Relaxed surfaces of AlMg2Ir (F-43m)

Miller indices refer to the conventional cell with roughly a = 6.3 Å. A slab's termination, or an adsorbate's site, needn't be the most stable one. Unless it was free, the lattice is the bulk crystal's, which may come from another functional.

A (111) slab (4 Al, 4 Ir and 8 Mg atoms), relaxed in r2SCAN with the first 6 atoms held:
16
Lattice="4.4526 0 0 -2.2263 3.856 0 0 0 27.9531" pbc="T T F"
Ir 0 0 11.704
Al 0 2.571 12.613
Mg 2.226 1.285 13.522
Mg 0 0 14.431
Ir 0 2.571 15.34
Al 2.226 1.285 16.249
Mg 0 2.571 6.959
Ir 2.226 1.285 8.205
Al 0 0 8.465
Mg 0 2.571 9.731
Mg 2.226 1.285 10.8
Mg 0 0 17.082
Mg 0 2.571 18.11
Ir 2.226 1.285 19.312
Al 0 0 19.755
Mg 0 2.571 20.833

A (111) slab (8 Al, 8 Ir and 16 Mg atoms), relaxed in r2SCAN with the first 14 atoms held:
32
Lattice="4.4526 0 0 0 7.7121 0 0 0 28.862" pbc="T T F"
Mg 2.226 1.285 11.704
Mg 0 5.141 11.704
Ir 0 0 12.613
Ir 2.226 3.856 12.613
Al 0 2.571 13.522
Al 2.226 6.427 13.522
Mg 2.226 1.285 14.431
Mg 0 5.141 14.431
Mg 0 0 15.34
Mg 2.226 3.856 15.34
Ir 0 2.571 16.249
Ir 2.226 6.427 16.249
Al 2.226 1.285 17.158
Al 0 5.141 17.158
Mg 0 7.609 7.454
Mg 2.226 5.658 7.635
Mg 0 2.767 7.906
Ir 2.226 1.165 9.032
Ir 0 5.187 9.075
Al 2.226 3.701 9.613
Al 0 0.049 10.068
Mg 2.226 6.322 10.515
Mg 0 2.637 10.744
Mg 0 0.086 18.043
Mg 2.226 3.781 18.011
Mg 2.226 6.384 18.895
Mg 0 2.668 19.292
Ir 2.226 1.249 19.789
Ir 0 5.272 19.982
Al 0 0.183 20.682
Al 2.226 3.768 20.693
Mg 2.226 6.429 21.596

A (100) slab (10 Al, 10 Ir and 20 Mg atoms), relaxed in r2SCAN:
40
Lattice="6.2969 0 0 0 6.2969 0 0 0 30.0622" pbc="T T F"
Mg 3.148 0 7.369
Al 0 0 7.596
Mg 4.898 2.455 7.754
Mg 1.399 3.842 7.754
Ir 1.481 1.508 8.873
Ir 4.816 4.789 8.873
Mg 3.148 3.148 10.111
Al 3.148 0 10.2
Al 0 3.148 10.27
Mg 0 0 10.365
Mg 1.666 1.611 11.826
Mg 4.631 4.686 11.826
Ir 4.677 1.605 11.972
Ir 1.62 4.692 11.972
Al 0 0 13.392
Mg 0 3.148 13.42
Mg 3.148 0 13.493
Al 3.148 3.148 13.504
Ir 1.545 1.574 15.031
Mg 4.784 1.574 15.031
Mg 1.512 4.723 15.031
Ir 4.752 4.723 15.031
Mg 0 0 16.642
Al 3.148 0 16.558
Mg 3.148 3.148 16.569
Al 0 3.148 16.67
Ir 4.677 1.544 18.09
Ir 1.62 4.753 18.09
Mg 1.666 1.538 18.236
Mg 4.631 4.759 18.236
Mg 0 3.148 19.697
Al 0 0 19.792
Al 3.148 3.148 19.863
Mg 3.148 0 19.951
Ir 1.481 1.64 21.19
Ir 4.816 4.657 21.19
Mg 4.898 0.693 22.308
Mg 1.399 5.604 22.308
Al 0 3.148 22.466
Mg 3.148 3.148 22.693

A (210) slab (16 Al, 16 Ir and 32 Mg atoms), relaxed in r2SCAN with the first 20 atoms held:
64
Lattice="7.7121 0 0 -2.5707 11.4965 0 0 0 25.5842" pbc="T T F"
Mg 2.571 2.299 11.384
Al 3.856 5.173 11.384
Mg 5.141 8.048 11.384
Al -1.285 10.922 11.384
Ir 0 1.724 12.088
Mg 1.285 4.599 12.088
Ir 2.571 7.473 12.088
Mg 3.856 10.347 12.088
Al 5.141 1.15 12.792
Mg 6.427 4.024 12.792
Al 0 6.898 12.792
Mg 1.285 9.772 12.792
Mg 2.571 0.575 13.496
Ir 3.856 3.449 13.496
Mg 5.141 6.323 13.496
Ir -1.285 9.197 13.496
Mg 0 0 14.2
Al 1.285 2.874 14.2
Mg 2.571 5.748 14.2
Al 3.856 8.622 14.2
Mg -0.6 9.675 7.218
Mg 0.97 3.051 7.295
Mg 3.911 8.571 7.312
Al 7.397 0.056 7.444
Mg 2.498 5.897 7.467
Al 3.961 2.4 7.932
Ir 6.379 2.165 8.122
Ir 1.373 8.22 8.121
Mg 2.007 10.984 8.112
Mg 5.376 4.787 8.458
Al -1.163 7.375 8.817
Mg 1.858 0.808 9.067
Ir 2.6 3.935 9.316
Ir 5.328 9.788 9.289
Al 0.056 3.384 9.921
Mg 1.291 6.312 9.948
Al 2.942 8.83 9.913
Mg 6.573 0.516 10.034
Mg 0.25 9.13 10.251
Mg 5.114 2.818 10.489
Ir -1.262 5.696 10.781
Ir 3.889 0.054 10.876
Ir -0.025 5.107 14.844
Ir 2.603 10.885 14.946
Mg 6.44 2.449 14.96
Mg 1.263 8.182 14.976
Al 4.958 4.661 15.585
Mg -1.325 7.331 15.555
Mg 3.767 1.864 15.659
Al 0.183 10.496 15.849
Ir 1.224 0.961 16.309
Ir 3.766 7.058 16.254
Mg 5.18 9.813 16.267
Al 1.326 6.372 16.915
Al 6.328 0.71 16.961
Mg 0.581 3.396 17.081
Ir 5.476 3.072 17.371
Mg 2.417 9.259 17.368
Ir -0.171 8.462 17.454
Mg 3.64 4.975 18.031
Mg -1.095 5.489 18.062
Al 5.231 7.867 18.129
Mg 3.267 1.896 18.34
Mg -0.972 10.786 18.453

A (110) slab (7 Al, 7 Ir and 14 Mg atoms), relaxed in r2SCAN with the first 12 atoms held:
28
Lattice="4.4526 0 0 0 6.2969 0 0 0 27.6777" pbc="T T F"
Al 0 0 11.613
Ir 2.226 1.574 11.613
Mg 0 3.148 11.613
Mg 2.226 4.723 11.613
Mg 2.226 0 13.839
Mg 0 1.574 13.839
Al 2.226 3.148 13.839
Ir 0 4.723 13.839
Al 0 0 16.065
Ir 2.226 1.574 16.065
Mg 0 3.148 16.065
Mg 2.226 4.723 16.065
Mg 2.226 5.112 6.417
Mg 0 3.173 6.937
Al 0 0.214 7.229
Ir 2.226 1.581 7.361
Al 2.226 3.368 9.121
Mg 2.226 6.267 9.323
Mg 0 1.729 9.389
Ir 0 4.738 9.488
Ir 0 4.738 18.19
Mg 0 1.729 18.289
Mg 2.226 6.267 18.355
Al 2.226 3.368 18.556
Ir 2.226 1.581 20.317
Al 0 0.214 20.449
Mg 0 3.173 20.741
Mg 2.226 5.112 21.261

A (331) slab (16 Al, 16 Ir and 32 Mg atoms), relaxed in r2SCAN with the first 22 atoms held:
64
Lattice="8.9051 0 0 2.2263 9.7041 0 0 0 25.8768" pbc="T T F"
Al 4.453 7.15 11.133
Al 8.905 7.15 11.133
Mg 2.226 5.618 11.494
Mg 6.679 5.618 11.494
Mg 4.453 4.086 11.855
Mg 8.905 4.086 11.855
Ir 2.226 2.554 12.216
Ir 6.679 2.554 12.216
Al 4.453 1.021 12.577
Al 8.905 1.021 12.577
Mg 4.453 9.193 12.938
Mg 8.905 9.193 12.938
Mg 2.226 7.661 13.3
Mg 6.679 7.661 13.3
Ir 4.453 6.129 13.661
Ir 8.905 6.129 13.661
Al 2.226 4.597 14.022
Al 6.679 4.597 14.022
Mg 4.453 3.064 14.383
Mg 8.905 3.064 14.383
Mg 2.226 1.532 14.744
Mg 6.679 1.532 14.744
Mg 9.143 1.818 6.501
Mg 4.512 8.893 7.056
Mg 4.613 3.084 7.418
Mg 7.703 4.219 7.387
Ir 2.326 1.593 8.073
Ir 6.878 1.636 8.052
Al 4.603 0.297 8.371
Mg 8.837 7.969 8.382
Al 8.829 0.004 8.552
Al 2.122 4.111 8.674
Mg 6.288 6.709 8.815
Mg 2.619 6.862 8.793
Ir 8.894 5.317 9.445
Ir 4.399 5.014 9.499
Mg 9.15 2.422 9.698
Al 6.527 3.48 9.766
Mg 3.882 2.318 10.069
Mg 2.19 0.167 10.244
Mg 6.669 0.585 10.404
Ir 6.742 8.631 10.829
Ir 2.16 8.613 10.895
Ir 4.468 0.098 14.922
Ir 8.888 0.024 15.001
Al 4.457 8.057 15.473
Al 8.824 8.504 15.572
Mg 1.664 6.478 15.785
Mg 4.38 5.172 16.109
Mg 6.986 6.466 16.1
Ir 6.682 3.466 16.403
Ir 2.153 3.69 16.424
Al 8.883 1.986 16.765
Al 4.464 2.252 16.86
Mg 6.032 9.3 17.498
Mg 8.816 4.727 17.623
Mg 2.692 8.842 17.705
Ir 4.734 7.042 17.848
Ir 9.181 7.45 17.786
Mg 6.653 0.578 17.853
Al 2.495 5.915 18.245
Mg 2.183 2.108 18.505
Mg 5.595 4.585 18.553
Al 7.033 7.088 18.847
